Relaxed surfaces of VCu3Te2Se2 (Cmm2)

Miller indices refer to the conventional cell with roughly a = 8.1 Å, b = 8.1 Å, c = 5.7 Å. A slab's termination, or an adsorbate's site, needn't be the most stable one. Unless it was free, the lattice is the bulk crystal's, which may come from another functional.

A (110) slab (18 Cu, 12 Se, 12 Te and 6 V atoms), relaxed in r2SCAN+rVV10:
48
Lattice="8.0496 0 0 0.037 8.0495 0 0 0 31.669" pbc="T T F"
Cu 3.96 3.904 7.618
Te 8.045 1.959 8.537
Te 4.043 6.127 8.601
Se 8.059 6.155 8.787
Se 4.016 2.001 8.866
Cu 1.977 1.991 10.131
Cu 6.073 2.06 10.124
Cu 6.108 5.994 10.131
Cu 1.983 6.06 10.112
V 8.079 8.03 10.109
V 4.039 4.008 10.175
Se 1.929 0.002 11.464
Se 5.972 4.031 11.478
Te 5.958 0.013 11.629
Te 1.961 4.041 11.641
Cu 0.073 0.017 12.972
Cu 4.12 4.047 12.993
Te 0.105 2.175 14.328
Te 4.147 6.207 14.337
Se 4.133 2.197 14.5
Se 0.126 6.223 14.494
V 0.109 0.103 15.831
Cu 2.155 2.092 15.835
Cu 6.12 2.158 15.834
V 4.153 4.129 15.838
Cu 6.203 6.112 15.835
Cu 2.108 6.177 15.835
Se 2.041 0.115 17.169
Se 6.083 4.14 17.175
Te 6.081 0.119 17.332
Te 2.081 4.143 17.341
Cu 0.191 0.136 18.676
Cu 4.24 4.164 18.697
Te 0.207 2.295 20.028
Te 4.253 6.329 20.04
Se 4.246 2.309 20.205
Se 0.236 6.334 20.191
V 0.231 0.217 21.494
Cu 2.257 2.27 21.538
Cu 2.206 6.223 21.545
Cu 6.322 6.206 21.538
Cu 6.238 2.282 21.557
V 4.276 4.245 21.56
Se 2.237 0.23 22.803
Se 6.152 4.256 22.882
Te 6.161 0.222 23.068
Te 2.298 4.251 23.132
Cu 0.335 0.295 24.051

A (201) slab (12 Cu, 8 Se, 8 Te and 4 V atoms), relaxed in r2SCAN+rVV10 with the first 16 atoms held:
32
Lattice="8.0496 0 0 3.8995 7.042 0 0 0 25.9918" pbc="T T F"
V 7.94 4.679 10.539
Te 3.937 2.321 11.237
Se 7.958 2.463 11.317
Se 6.01 5.769 11.317
Te 10.016 5.903 11.409
Cu 5.975 3.521 12.138
Cu 9.932 3.481 12.193
Cu 7.857 7.002 12.193
V 3.933 2.318 13.799
Te 11.88 7.001 14.496
Se 3.952 0.102 14.577
Se 2.003 3.408 14.577
Te 6.01 3.542 14.668
Cu 1.969 1.16 15.397
Cu 5.926 1.12 15.452
Cu 3.851 4.641 15.452
V 0.002 0.001 7.419
Se 6.155 1.083 8.019
Te 2.079 1.225 7.997
Te 7.939 4.679 7.976
Se 3.929 4.86 8.019
Cu 7.999 2.318 8.934
Cu 5.903 5.875 8.934
Cu 9.979 5.881 8.883
V 11.843 6.98 17.063
Se 5.987 1.017 17.829
Se 3.789 4.745 17.829
Te 1.981 1.168 17.953
Cu 7.849 2.341 18.322
Cu 5.85 5.733 18.322
Cu 9.791 5.77 18.307
Te 7.836 4.618 19.271

A (021) slab (12 Cu, 8 Se, 8 Te and 4 V atoms), relaxed in r2SCAN+rVV10 with the first 16 atoms held:
32
Lattice="7.9608 0 0 -3.9804 6.9966 0 0 0 26.2022" pbc="T T F"
Cu 0 2.264 10.597
Cu -1.99 5.84 10.653
Cu 1.99 5.84 10.653
Se 3.98 6.979 11.319
Te 2.095 3.416 11.426
Te 5.865 3.416 11.426
Se 0 6.833 11.522
V 0 4.613 12.288
Cu 0 6.873 13.914
Cu 1.99 3.453 13.97
Cu 5.971 3.453 13.97
Se 0 4.592 14.636
Te 1.885 1.029 14.744
Te 6.076 1.029 14.744
Se 3.98 4.446 14.839
V 3.98 2.225 15.605
Se 3.98 2.346 6.966
Cu 2.106 1.308 7.782
Cu 5.854 1.308 7.782
Cu 3.98 4.486 7.783
Te -1.88 5.813 8.095
Te 1.88 5.813 8.095
Se 0 2.246 8.211
V 0 0.011 8.96
Cu 3.98 4.5 17.24
Cu 1.993 1.052 17.286
Cu 5.968 1.052 17.286
Se 3.98 2.208 17.946
Se 0 2.04 18.198
Te -1.907 5.65 18.196
Te 1.907 5.65 18.196
V 3.98 6.858 18.811

A (110) slab (24 Cu, 16 Se, 16 Te and 8 V atoms), relaxed in r2SCAN+rVV10 with the first 22 atoms held:
64
Lattice="8.0496 0 0 0.037 8.0495 0 0 0 37.372" pbc="T T F"
V 0.11 0.103 15.835
Cu 2.161 2.086 15.835
Cu 6.118 2.154 15.835
V 4.153 4.128 15.835
Cu 6.204 6.111 15.835
Cu 2.112 6.179 15.835
Se 2.04 0.113 17.173
Se 6.083 4.137 17.173
Te 6.083 0.117 17.336
Te 2.077 4.142 17.336
Cu 0.193 0.127 18.686
Cu 4.236 4.152 18.686
Te 0.213 2.286 20.036
Te 4.256 6.311 20.036
Se 4.242 2.304 20.199
Se 0.236 6.329 20.199
V 0.217 0.21 21.538
Cu 2.268 2.193 21.538
Cu 6.225 2.261 21.538
V 4.26 4.234 21.538
Cu 6.311 6.217 21.538
Cu 2.218 6.285 21.538
Cu 3.978 3.91 7.619
Te 8.048 1.961 8.537
Te 4.044 6.132 8.605
Se 8.062 6.158 8.789
Se 4.019 2.005 8.866
Cu 1.979 1.994 10.131
Cu 6.076 2.062 10.123
Cu 6.112 5.996 10.131
Cu 1.985 6.063 10.115
V 8.081 8.033 10.11
V 4.041 4.011 10.176
Se 1.93 0.005 11.466
Se 5.973 4.033 11.48
Te 5.959 0.016 11.63
Te 1.962 4.043 11.641
Cu 0.075 0.018 12.973
Cu 4.121 4.047 12.992
Te 0.106 2.175 14.331
Te 4.15 6.207 14.336
Se 4.134 2.196 14.498
Se 0.128 6.225 14.496
Se 2.149 0.22 22.874
Se 6.188 4.245 22.876
Te 6.187 0.223 23.036
Te 2.189 4.248 23.041
Cu 0.298 0.242 24.38
Cu 4.346 4.269 24.399
Te 0.312 2.401 25.731
Te 4.358 6.434 25.742
Se 4.35 2.414 25.906
Se 0.341 6.439 25.892
V 0.335 0.321 27.196
Cu 2.361 2.374 27.241
Cu 2.311 6.326 27.249
Cu 6.427 6.309 27.241
Cu 6.342 2.387 27.257
V 4.38 4.349 27.262
Se 2.34 0.334 28.506
Se 6.255 4.36 28.583
Te 6.263 0.328 28.767
Te 2.403 4.354 28.835
Cu 0.436 0.384 29.753
